Relaxed structures: amorphous SiO2/HfO2 with an oxide layer of 50% Al and 50% Ce

Each slab has the added oxide between SiO2 below and HfO2 above. Learned potentials melted, quenched and relaxed it. DFT then relaxed only its middle, for up to 12 steps.

A slab (Al4Ce4Hf24O110Si24), relaxed in r2SCAN:
166
Lattice="10.5 0 0 0 10.5 0 0 0 29" pbc="T T F"
O 7.79 6.24 5.319
O 10.41 6.859 5.309
O 4.939 6.402 5.37
O 6.233 4.165 5.544
O 9.533 4.225 5.649
O 2.525 7.428 5.693
O 0.733 9.463 5.68
O 2.498 0.951 5.859
O 7.831 2.153 5.94
Si 6.339 5.727 5.874
Si 9.263 5.832 5.901
O 10.414 1.648 5.965
Si 0.988 7.881 6.029
O 5.089 1.95 6.103
Si 1.001 0.464 6.307
Si 6.422 2.822 6.411
Si 9.294 2.764 6.375
Si 3.802 6.824 6.486
Si 3.625 1.691 6.77
O 2.949 3.075 7.257
O 3.467 5.588 7.519
O 6.349 5.993 7.48
O 9.305 6.053 7.525
O 4.55 7.909 7.451
O 0.857 7.606 7.631
O 0.977 0.293 7.912
O 1.061 4.887 7.868
O 3.947 0.714 8.004
O 9.174 3.035 7.998
O 6.599 3.22 7.998
O 7.126 8.416 7.955
Si 2.572 4.368 8.131
Si 5.906 7.375 8.186
Si 0.24 6.236 8.261
O 9.079 9.995 8.644
O 6.504 0.295 8.749
Si 7.905 3.385 8.975
Si 7.565 9.588 8.974
Si 0.037 0.014 9.211
Si 4.943 0.449 9.249
O 2.897 4.225 9.675
O 7.992 4.862 9.663
O 0.103 6.363 9.839
O 5.691 7.065 9.76
O 10.398 1.403 10.043
O 4.497 9.615 9.991
O 7.984 2.324 10.206
O 0.652 9.441 10.274
O 4.756 1.645 10.383
O 7.356 8.969 10.471
Si 6.386 7.804 11.028
Si 9.177 1.653 11.106
Si 7.941 5.24 11.22
Si 2.841 4.31 11.271
Si 0.247 6.081 11.411
Al 4.013 9.26 11.596
O 1.575 5.211 11.705
O 7.351 6.673 11.711
O 2.568 8.358 11.711
Si 1.062 8.859 11.734
O 8.836 0.241 11.782
Si 4.04 1.769 11.834
O 2.755 2.768 11.775
O 4.309 4.887 11.772
O 6.953 4.187 11.934
O 9.414 5.29 11.917
O 0.196 7.526 12.127
O 5.315 8.222 12.165
O 9.6 2.666 12.295
O 3.637 0.313 12.437
Si 5.5 4.165 12.626
O 5.114 2.583 12.819
O 0.78 9.937 12.993
Al 9.495 10.263 13.321
Si 9.512 2.632 13.941
O 5.714 4.885 14.051
O 2.884 5.084 14.126
O 8.742 8.909 14.155
O 5.992 0.373 14.252
Ce 4.127 6.819 14.321
O 9.112 1.114 14.375
O 3.199 8.704 14.433
Hf 2.42 0.015 14.499
O 3.049 1.936 14.532
O 0.487 2.956 14.491
O 8.44 3.756 14.467
Ce 7.78 5.811 14.568
O 6.328 7.458 14.78
Ce 5.22 1.929 15.324
Hf 2.109 3.737 15.266
Ce 7.155 9.48 15.33
O 1.044 0.095 15.927
O 3.93 0.148 16.106
O 0.868 5.258 16.058
O 4.072 3.521 16.255
O 4.128 6.39 16.428
O 7.771 5.874 16.564
O 6.9 0.646 16.733
O 1.983 3.523 17.616
Hf 4.061 4.979 17.716
O 2.179 8.802 17.763
O 5.826 9.015 17.833
O 9.315 9.351 17.75
Hf 0.639 10.272 17.774
O 6.084 4.018 17.863
Hf 0.572 5.071 17.898
Hf 3.928 9.991 17.919
O 9.162 4.202 18.04
Al 7.558 5.099 18.16
Al 6.84 0.052 18.426
O 2.475 0.709 18.657
O 0.111 1.51 18.732
O 2.402 5.868 18.673
O 5.207 0.876 18.817
O 0.109 6.819 18.862
O 5.023 6.075 19.108
O 7.678 6.71 19.077
O 7.622 1.487 19.207
Hf 2.065 2.516 19.31
Hf 9.165 8.133 19.294
Hf 5.866 2.714 19.37
Hf 9.187 2.727 19.399
Hf 2.037 7.683 19.379
Hf 5.858 7.728 19.405
O 3.927 3.452 19.666
O 3.931 8.749 19.78
O 7.423 9.306 19.826
O 0.509 3.825 19.888
O 7.482 3.985 19.925
O 0.498 9.138 19.864
O 2.224 2.673 21.503
O 5.722 2.672 21.503
O 9.223 2.672 21.504
O 2.221 7.922 21.504
O 5.724 7.922 21.506
O 9.223 7.922 21.506
O 2.227 5.198 21.696
O 5.723 5.197 21.699
O 9.224 5.196 21.702
O 2.224 10.447 21.699
O 5.726 10.447 21.698
O 9.223 10.446 21.703
Hf 0.475 4.084 21.987
Hf 3.974 4.083 21.988
Hf 7.473 4.084 21.988
Hf 0.474 9.333 21.99
Hf 3.974 9.334 21.988
Hf 7.473 9.333 21.992
Hf 2.225 1.42 23.086
Hf 5.725 1.418 23.086
Hf 9.224 1.419 23.088
Hf 2.225 6.668 23.086
Hf 5.723 6.668 23.088
Hf 9.225 6.668 23.088
O 0.475 0.271 23.513
O 3.975 0.271 23.512
O 7.473 0.271 23.517
O 0.475 2.71 23.457
O 3.974 2.711 23.459
O 7.47 2.71 23.458
O 0.477 5.518 23.512
O 3.975 5.52 23.515
O 7.472 5.521 23.512
O 0.474 7.958 23.461
O 3.97 7.961 23.458
O 7.473 7.96 23.463

A slab (Al4Ce4Hf24O110Si24), relaxed in r2SCAN:
166
Lattice="10.5 0 0 0 10.5 0 0 0 29" pbc="T T F"
O 8.519 3.264 5.333
O 7.074 5.351 5.263
O 4.987 6.878 5.423
O 9.658 9.838 5.454
O 0.181 1.954 5.602
O 0.359 4.674 5.614
O 10.15 7.222 5.625
O 5.812 2.971 5.701
O 3.707 4.437 5.737
O 2.232 6.563 5.692
O 7.643 7.976 5.703
Si 7.146 3.866 5.931
Si 6.57 6.749 5.913
Si 9.993 3.36 6.025
Si 3.713 6.039 6.085
Si 9.18 8.419 6.13
Si 0.732 6.16 6.194
Si 0.029 0.477 6.253
O 3.584 1.677 6.346
Si 4.358 3.107 6.434
O 1.559 10.446 6.462
Si 2.772 0.63 7.304
O 6.54 6.491 7.501
O 9.819 3.483 7.636
O 7.267 3.893 7.556
O 9.779 0.637 7.698
O 3.912 6.239 7.689
O 9.44 8.628 7.749
O 0.684 6.24 7.824
O 3.672 9.899 7.906
O 4.418 3.445 8.005
O 2.139 1.494 8.532
Si 8.556 4.02 8.511
Si 5.299 6.483 8.513
O 8.817 5.601 8.834
Si 9.726 9.904 8.774
O 5.318 8.1 8.925
O 5.983 0.439 9.137
Si 4.84 9.651 9.113
Si 10.354 6.13 9.211
O 8.082 2.699 9.462
Si 4.59 3.859 9.521
O 5.231 5.369 9.695
O 8.421 9.599 9.744
Si 6.751 1.747 9.899
O 10.026 7.524 9.943
O 0.365 10.197 9.878
Si 2.229 2.137 10.063
O 3.145 3.497 10.096
O 5.607 2.849 10.197
O 0.659 5.27 10.297
Si 8.718 8.233 10.607
O 4.217 9.574 10.609
O 0.883 2.772 10.703
O 7.489 7.28 10.873
O 2.783 1.065 11.152
O 7.12 1.42 11.44
Si 0.965 4.214 11.517
Si 0.356 9.914 11.491
O 1.768 9.175 11.719
Si 3.159 10.074 11.717
O 9.565 8.908 11.908
Al 7.101 6.127 12.14
O 7.141 4.291 12.254
O 2.286 4.508 12.39
O 0.176 0.639 12.482
Si 7.013 2.651 12.527
O 10.255 4.251 12.6
O 8.554 6.453 13.134
O 5.797 6.699 13.097
O 8.404 2.429 13.326
O 3.621 9.902 13.255
O 5.762 2.31 13.505
Al 9.732 1.368 13.705
Al 2.957 4.617 13.987
Ce 8.915 4.572 14.166
Ce 9.393 8.301 14.237
O 4.648 4.828 14.415
Si 5.564 6.162 14.594
O 8.985 0.162 14.739
O 2.23 6.002 14.828
O 2.782 3.03 14.868
O 10.345 2.403 14.992
O 7.632 8.497 15.133
O 10.117 6.212 15.154
Ce 3.221 9.05 15.23
Ce 4.969 2.341 15.441
O 6.986 5.782 15.402
O 0.757 8.913 15.379
O 4.995 7.43 15.532
O 4.029 0.212 15.831
Al 1.345 2.726 15.828
O 7.518 3.037 15.863
Si 1.046 5.939 15.913
Hf 8.452 1.228 16.386
O 0.984 4.373 16.487
Hf 6.909 7.63 16.757
O 5.074 3.863 16.895
O 6.634 0.705 17.053
O 1.156 6.923 17.154
O 1.398 1.797 17.285
Hf 0.249 8.804 17.422
Hf 7.371 4.207 17.54
O 8.783 7.721 17.622
O 9.491 10.458 17.655
O 6.278 6.013 17.823
O 2.04 9.59 17.908
O 9.023 2.494 17.963
O 9.183 5.044 17.983
O 6.048 8.695 18.318
O 4.306 1.63 18.429
Hf 0.458 3.933 18.516
Hf 5.779 0.182 18.812
Hf 4.553 3.625 18.77
O 2.517 3.452 18.901
O 6.536 3.289 19.009
Hf 2.225 1.375 19.073
O 3.753 7.632 19.2
Hf 9.343 6.594 19.349
Hf 9.421 1.094 19.416
O 0.342 8.048 19.356
Hf 5.547 6.861 19.511
O 0.396 2.445 19.747
Hf 2.292 8.68 19.742
O 7.5 0.332 19.839
O 0.687 0.061 19.923
O 4.397 5.267 19.904
O 0.376 5.351 19.89
O 3.752 10.311 19.918
O 7.513 6.037 19.985
O 2.253 1.521 21.565
O 5.758 1.518 21.564
O 9.255 1.521 21.568
O 2.252 6.772 21.566
O 5.757 6.769 21.562
O 9.258 6.769 21.562
O 2.256 4.243 21.761
O 5.756 4.241 21.755
O 9.257 4.241 21.763
O 2.255 9.494 21.764
O 5.757 9.49 21.758
O 9.255 9.492 21.758
Hf 4.006 0.106 22.047
Hf 7.506 0.108 22.049
Hf 0.506 5.358 22.05
Hf 4.006 5.357 22.046
Hf 7.507 5.356 22.044
Hf 0.504 0.108 22.05
Hf 5.756 2.77 23.148
Hf 5.756 8.019 23.148
Hf 9.255 8.019 23.148
Hf 2.256 2.77 23.15
Hf 9.255 2.77 23.154
Hf 2.255 8.02 23.151
O 0.505 1.476 23.525
O 4.005 1.474 23.519
O 7.506 1.475 23.524
O 0.503 6.725 23.525
O 4.008 6.723 23.52
O 7.507 6.725 23.517
O 0.506 3.918 23.578
O 4.007 3.916 23.573
O 7.502 3.918 23.575
O 0.503 9.168 23.576
O 4.007 9.165 23.574
O 7.504 9.167 23.575

A slab (Al4Ce4Hf24O110Si24), relaxed in r2SCAN:
166
Lattice="10.5 0 0 0 10.5 0 0 0 29" pbc="T T F"
O 1.726 0.815 5.27
O 8.563 4.352 5.324
O 8.873 7.211 5.403
O 9.904 9.843 5.391
O 4.494 1.259 5.469
O 7.326 1.817 5.594
O 9.898 2.016 5.628
O 2.766 3.223 5.651
Si 0.227 0.651 5.932
O 5.592 3.574 5.875
O 6.58 5.995 5.932
Si 2.967 1.622 5.962
Si 8.563 2.838 6.009
Si 8.208 5.837 5.979
Si 5.797 2.002 6.137
O 1.761 5.754 6.156
Si 9.53 8.482 6.219
Si 2.728 4.519 6.605
Si 5.654 4.928 6.74
O 0.451 7.987 6.773
O 4.114 5.325 6.866
Si 1.43 6.865 7.307
O 8.553 8.902 7.432
O 0.432 0.506 7.548
O 2.876 1.287 7.556
O 8.455 3.114 7.623
O 8.64 5.703 7.55
O 5.712 1.647 7.707
O 2.737 7.598 7.937
O 2.188 3.916 8.02
O 6.353 4.644 8.187
Si 7.969 4.474 8.397
Si 1.719 0.686 8.531
O 0.811 6.047 8.559
O 6.681 10.021 8.85
Si 8.082 9.222 8.929
Si 6.239 1.067 9.116
O 2.142 9.789 9.139
Si 1.829 4.926 9.255
Si 2.954 8.418 9.294
O 4.562 8.611 9.277
O 7.266 7.865 9.585
O 1.492 1.69 9.738
O 7.526 1.817 9.746
O 3.303 5.377 9.808
O 8.161 4.607 9.989
O 9.202 9.67 9.986
Si 5.78 8.131 10.205
O 5.144 1.049 10.312
O 1.042 4.184 10.437
O 2.352 7.742 10.646
O 5.613 4.365 10.833
O 9.798 2.332 10.919
Si 0.857 2.632 10.858
Si 4.386 5.407 11.013
O 5.189 6.859 11.049
Si 8.274 1.962 11.187
Si 7.165 4.524 11.311
O 5.952 9.252 11.428
O 3.438 10.07 11.548
Si 4.957 0.085 11.609
Si 9.231 9.794 11.645
O 8.263 0.56 11.997
O 7.556 3.119 12.038
O 0.255 10.017 12.126
O 1.578 2.361 12.277
O 7.341 5.742 12.343
O 3.637 5.083 12.391
O 8.657 8.487 12.383
Ce 2.025 8.848 12.429
O 5.228 0.686 13.076
Ce 6.94 7.652 13.274
Al 2.856 5.293 13.877
O 4.653 8.125 13.885
O 2.272 7.023 13.983
O 2.631 10.306 14.119
Ce 1.941 1.773 14.238
O 9.44 4.962 14.227
O 1.806 4.123 14.612
O 6.807 4.029 14.897
Si 3.645 7.328 14.899
Si 8.026 5.104 15.003
O 7.435 6.596 15.021
O 6.83 9.387 15.032
Ce 4.868 10.222 15.003
O 3.987 5.771 15.208
O 10.17 2.445 15.385
O 4.035 1.866 15.63
Hf 0.109 4.257 15.7
O 6.636 1.29 16.141
Hf 5.734 2.988 16.137
O 3.413 8.388 16.078
O 9.371 10.388 16.205
Al 7.673 10.322 16.306
O 1.606 1.329 16.383
O 8.707 4.799 16.53
Al 10.34 1.199 16.652
O 4.498 10.288 17.464
Hf 3.231 1.352 17.62
O 1.082 4.073 17.605
O 3.891 3.392 17.742
O 6.471 3.654 17.877
O 7.249 9.72 17.936
O 4.116 6.674 18.031
O 1.64 6.95 17.994
Hf 3.106 8.523 18.096
O 6.827 6.922 18.168
O 1.989 10.236 18.189
Hf 2.871 5.141 18.327
O 10.201 1.51 18.403
Hf 7.919 5.139 18.384
O 9.172 6.735 18.671
Al 8.065 8.274 18.723
O 9.687 8.974 19.285
O 4.355 1.451 19.382
Hf 0.394 3.287 19.425
O 9.172 4.063 19.418
Hf 5.81 10.356 19.384
Hf 0.395 7.081 19.546
Hf 0.539 10.428 19.544
Hf 5.384 3.218 19.591
Hf 5.434 6.805 19.588
O 4.474 8.698 19.561
O 4.201 4.955 19.833
O 1.468 5.134 19.939
O 6.765 1.597 20.015
O 1.665 8.614 20.039
O 1.585 1.693 20.059
O 6.728 5.089 20.064
O 6.945 8.566 20.108
O 0.418 3.357 21.674
O 5.667 3.357 21.68
O 0.416 6.858 21.676
O 5.665 6.859 21.681
O 0.415 10.356 21.675
O 5.664 10.358 21.681
O 2.946 3.358 21.874
O 8.195 3.358 21.878
O 2.944 6.857 21.875
O 8.193 6.861 21.878
O 2.943 10.358 21.875
O 8.192 10.358 21.878
Hf 1.832 1.608 22.158
Hf 7.081 1.609 22.166
Hf 1.833 5.106 22.159
Hf 7.083 5.108 22.164
Hf 1.831 8.607 22.159
Hf 7.079 8.609 22.168
Hf 4.418 3.356 23.265
Hf 9.67 3.357 23.262
Hf 4.416 6.856 23.265
Hf 9.669 6.858 23.262
Hf 4.415 10.357 23.265
Hf 9.668 10.357 23.262
O 0.463 1.608 23.63
O 5.712 1.607 23.637
O 0.464 5.105 23.63
O 5.713 5.107 23.635
O 0.464 8.608 23.633
O 5.711 8.607 23.64
O 3.271 1.608 23.688
O 8.523 1.609 23.691
O 3.272 5.107 23.689
O 8.524 5.11 23.69
O 3.271 8.607 23.687
O 8.524 8.61 23.691

A slab (Al4Ce4Hf24O110Si24), relaxed in r2SCAN:
166
Lattice="10.5 0 0 0 10.5 0 0 0 29" pbc="T T F"
O 9.453 1.031 5.38
O 2.692 1.472 5.392
O 0.976 9.902 5.372
O 3.265 4.152 5.615
O 4.354 6.725 5.638
O 9.105 8.671 5.579
O 3.424 9.337 5.565
O 8.498 3.562 5.761
Si 9.963 10.041 5.891
O 0.69 3.065 6.01
O 5.934 4.643 6.05
Si 2.359 10.477 5.987
Si 2.338 2.895 6.142
O 8.193 6.123 6.105
Si 9.647 2.476 6.175
Si 4.397 5.188 6.253
Si 4.208 8.184 6.385
Si 7.524 4.675 6.49
Si 8.807 7.499 6.712
O 5.645 8.907 6.663
O 9.979 10.101 7.513
O 2.252 0.192 7.619
O 10.143 7.243 7.575
O 9.347 2.107 7.738
O 2.799 2.696 7.699
O 3.351 7.867 7.738
O 3.961 5.355 7.821
O 7.769 8.031 7.819
Si 6.704 9.219 7.848
O 7.481 0.161 7.865
O 7.533 4.379 8.076
Si 9.003 0.622 8.295
Si 2.952 1.328 8.563
Si 3.072 6.487 8.573
O 1.5 6.109 8.707
O 4.458 0.77 8.827
Si 0.014 6.707 9.054
O 5.909 9.152 9.242
Si 7.781 5.109 9.486
O 9.295 5.72 9.482
O 6.604 6.264 9.772
O 9.047 0.766 9.902
O 2.107 1.412 9.937
O 3.778 6.45 10.039
Si 5.361 10.491 9.97
O 0.224 7.688 10.339
O 6.573 0.877 10.577
O 7.625 3.963 10.554
Si 5.288 6.192 10.706
O 2.469 3.715 11.102
Si 8.091 1.019 11.21
Si 1.605 2.331 11.169
O 0.05 2.721 11.282
O 4.653 9.859 11.282
O 5.18 4.766 11.444
O 5.041 7.259 11.911
Al 6.622 3.795 12.027
Si 0.373 7.36 11.955
O 0.35 5.721 12.123
O 7.817 2.269 12.245
O 7.006 8.754 12.176
Ce 2.755 5.383 12.259
Si 5.393 8.797 12.295
O 8.763 10.497 12.281
O 1.913 7.62 12.484
O 1.971 1.593 12.586
O 9.635 8.075 12.729
Ce 9.525 3.937 12.771
O 7.812 4.85 12.901
Si 8.378 9.095 12.99
O 5.615 3.036 13.358
O 4.816 9.17 13.739
O 1.644 3.875 13.974
Si 1.853 2.235 14.064
O 3.824 5.674 14.072
O 7.998 9.26 14.54
Ce 6.26 1.65 14.615
Ce 3.191 8 14.659
O 0.48 1.78 14.832
O 3.179 1.883 14.877
O 8.374 1.809 15.128
O 9.71 4.621 15.181
O 6.929 5.193 15.244
O 1.439 6.789 15.177
O 2.458 9.693 15.527
Hf 5.003 5.036 15.634
Si 9.742 1.289 15.782
Hf 1.214 5.042 15.771
Si 8.418 5.436 15.84
O 8.813 6.974 15.767
Al 3.314 0.611 16.034
O 9.906 10.151 15.994
O 5.448 3.043 16.145
O 4.802 7.067 16.137
Al 8.728 8.668 16.061
O 5.071 0.316 16.155
O 3.016 4.718 16.764
O 10.029 1.636 17.371
O 8.346 4.944 17.406
O 7.313 8.776 17.405
O 2.313 1.022 17.456
O 7.27 1.594 17.735
O 5.691 5.128 17.655
O 0.796 5.521 17.736
O 9.825 8.419 17.677
O 1.716 8.434 17.834
Hf 0.6 10.208 17.793
Hf 6.05 10.436 17.904
Hf 5.665 7.084 17.972
Hf 5.813 3.156 18.145
Al 0.454 7.142 18.367
O 4.743 8.969 18.444
O 4.853 1.296 18.77
Hf 2.648 5.024 18.832
O 4.072 3.565 19.031
O 4.013 6.625 19.002
Hf 8.706 1.679 19.184
Hf 2.961 1.779 19.253
Hf 8.725 4.97 19.317
Hf 3.032 8.438 19.305
Hf 8.439 8.566 19.254
O 9.727 10.368 19.288
O 9.697 3.323 19.5
O 9.598 6.818 19.515
O 7.014 7.003 19.57
O 1.753 3.346 19.673
O 7.14 3.439 19.664
O 1.688 6.838 19.734
O 7.134 10.245 19.691
O 1.987 10.345 19.672
O 2.978 5.097 21.349
O 2.977 8.602 21.347
O 2.978 1.604 21.351
O 8.229 1.603 21.353
O 8.227 5.099 21.354
O 8.226 8.601 21.352
O 0.45 1.606 21.547
O 5.7 1.598 21.541
O 0.448 5.101 21.545
O 5.7 5.095 21.546
O 0.449 8.602 21.547
O 5.699 8.597 21.543
Hf 6.818 3.348 21.834
Hf 1.568 3.354 21.835
Hf 6.814 6.847 21.835
Hf 1.563 6.851 21.831
Hf 6.815 10.349 21.834
Hf 1.565 10.354 21.833
Hf 4.232 1.597 22.935
Hf 9.481 1.603 22.938
Hf 4.229 5.095 22.935
Hf 9.48 5.1 22.938
Hf 4.227 8.597 22.932
Hf 9.477 8.6 22.937
O 2.937 3.352 23.311
O 8.186 3.351 23.311
O 2.933 6.852 23.302
O 8.182 6.854 23.309
O 2.934 10.348 23.306
O 8.184 10.351 23.309
O 5.379 3.344 23.36
O 0.129 3.354 23.364
O 0.125 6.85 23.36
O 5.374 6.845 23.358
O 5.376 10.347 23.356
O 0.126 10.353 23.359

A slab (Al4Ce4Hf24O110Si24), relaxed in r2SCAN:
166
Lattice="10.5 0 0 0 10.5 0 0 0 29" pbc="T T F"
O 9.097 1.572 5.203
O 8.231 4.339 5.292
O 7.171 6.848 5.293
O 8.261 9.441 5.349
O 0.413 10.182 5.593
Si 9.341 0.075 5.854
O 3.192 10.084 5.944
Si 8.939 3.014 5.995
O 5.529 4.785 5.964
Si 7.1 5.345 5.974
Si 7.196 8.347 5.981
O 5.653 8.899 5.999
O 5.599 0.946 6.178
O 2.897 3.779 6.417
O 10.487 3.394 6.506
Si 4.717 10.113 6.564
Si 1.708 10.411 6.576
O 1.726 1.472 7.015
O 7.702 2.66 7.019
Si 4.393 4.19 7.022
Si 1.526 3.075 7.08
Si 6.295 1.896 7.316
O 9.164 0.213 7.472
O 7.541 5.536 7.533
O 7.702 8.119 7.511
O 5.116 2.912 7.718
O 1.435 9.415 7.833
O 4.487 10.1 8.173
O 4.138 5.215 8.255
O 6.744 0.899 8.507
Si 7.386 6.855 8.477
O 1.603 3.578 8.613
O 3.206 7.52 8.61
Si 8.28 0.438 8.793
O 5.848 6.997 8.976
Si 4.341 6.503 9.15
Si 2.136 8.635 9.089
O 9.004 1.758 9.365
O 8.308 6.755 9.775
Si 4.323 10.366 9.758
O 0.985 7.96 9.991
O 8.129 9.838 9.969
O 3.962 1.402 10.067
Si 1.087 3.838 10.124
O 2.956 9.575 10.123
O 9.995 3.945 10.184
Si 8.971 2.765 10.595
O 4.249 6.148 10.713
O 5.549 9.89 10.655
O 1.601 2.47 10.926
O 7.546 3.473 10.935
O 1.615 5.114 10.972
Si 7.058 9.744 11.243
Si 3.23 2.172 11.269
O 4.002 3.565 11.255
Si 8.266 7.093 11.369
Si 0.62 8.221 11.548
O 7.118 8.18 11.729
Si 4.394 5.007 11.84
O 9.622 7.787 11.794
O 9.485 1.95 11.887
O 0.739 9.778 11.917
O 8.194 5.721 12.205
Si 7.35 4.355 12.307
O 7.352 0.328 12.379
O 5.838 4.859 12.493
O 2.944 1.396 12.64
Si 1.757 5.604 12.551
O 1.478 7.242 12.568
Hf 0.787 1.052 12.671
O 3.337 5.427 12.969
Al 8.177 1.546 13.37
O 7.793 3.357 13.502
O 1.021 4.743 13.66
O 9.757 1.276 14.117
O 1.444 0.376 14.405
O 7.169 1.454 15
O 9.63 7.676 14.96
O 3.949 2.928 15.081
Ce 3.384 0.961 15.273
Ce 1.077 7.95 15.335
O 3.082 9.1 15.276
O 8.025 5.577 15.387
O 2.961 6.585 15.36
Al 0.203 1.164 15.615
Ce 2.39 4.427 15.579
O 7.811 9.446 15.604
Al 4.158 7.805 15.796
Ce 7.968 3.709 15.939
O 5.725 6.97 15.94
Si 6.878 0.19 15.953
O 1.572 2.346 15.976
O 5.36 10.082 15.973
Hf 7.892 7.537 16.06
O 0.735 5.787 16.385
O 0.169 10.064 16.419
O 9.547 2.182 16.631
O 6.93 0.624 17.581
O 3.732 4.862 17.578
O 3.734 0.648 17.679
O 6.617 4.601 17.724
O 9.205 7.679 17.718
O 4.066 8.006 17.66
O 9.187 4.43 17.812
O 1.265 7.957 17.919
O 6.663 8.01 17.942
Hf 5.303 6.156 17.999
Al 10.34 2.737 18.135
Hf 5.179 9.729 18.145
Hf 0.046 5.987 18.228
Hf 0.068 9.611 18.287
O 1.042 4.024 18.54
O 0.788 1.179 18.572
Hf 2.645 0.854 19.354
O 9.065 2.52 19.404
Hf 7.801 4.395 19.383
Hf 2.806 4.54 19.37
Hf 2.708 7.912 19.413
O 8.921 9.768 19.392
Hf 7.679 1.036 19.471
Hf 7.94 7.855 19.46
O 3.95 6.3 19.635
O 3.232 2.672 19.725
O 9.042 6.127 19.726
O 3.828 9.618 19.683
O 1.369 6.212 19.84
O 6.52 6.169 19.807
O 6.555 2.683 19.907
O 1.324 9.59 19.912
O 6.415 9.811 19.867
O 2.391 0.932 21.538
O 7.643 0.94 21.545
O 2.393 4.436 21.54
O 7.643 4.43 21.545
O 2.393 7.934 21.543
O 7.642 7.934 21.544
O 5.115 0.936 21.734
O 10.364 0.934 21.734
O 5.115 4.433 21.738
O 10.366 4.436 21.736
O 5.116 7.934 21.739
O 10.364 7.935 21.737
Hf 0.98 2.685 22.02
Hf 6.233 2.684 22.03
Hf 0.981 6.186 22.026
Hf 6.23 6.183 22.028
Hf 0.98 9.685 22.024
Hf 6.23 9.686 22.025
Hf 3.644 0.933 23.124
Hf 8.896 0.934 23.128
Hf 3.643 4.432 23.126
Hf 8.896 4.433 23.129
Hf 3.645 7.933 23.127
Hf 8.895 7.934 23.128
O 2.35 2.685 23.493
O 7.601 2.687 23.508
O 10.044 2.683 23.549
O 2.35 6.185 23.501
O 7.601 6.186 23.501
O 2.35 9.688 23.499
O 4.791 9.684 23.549
O 7.6 9.688 23.499
O 4.791 2.682 23.552
O 4.791 6.183 23.552
O 10.042 6.184 23.552
O 10.042 9.684 23.552
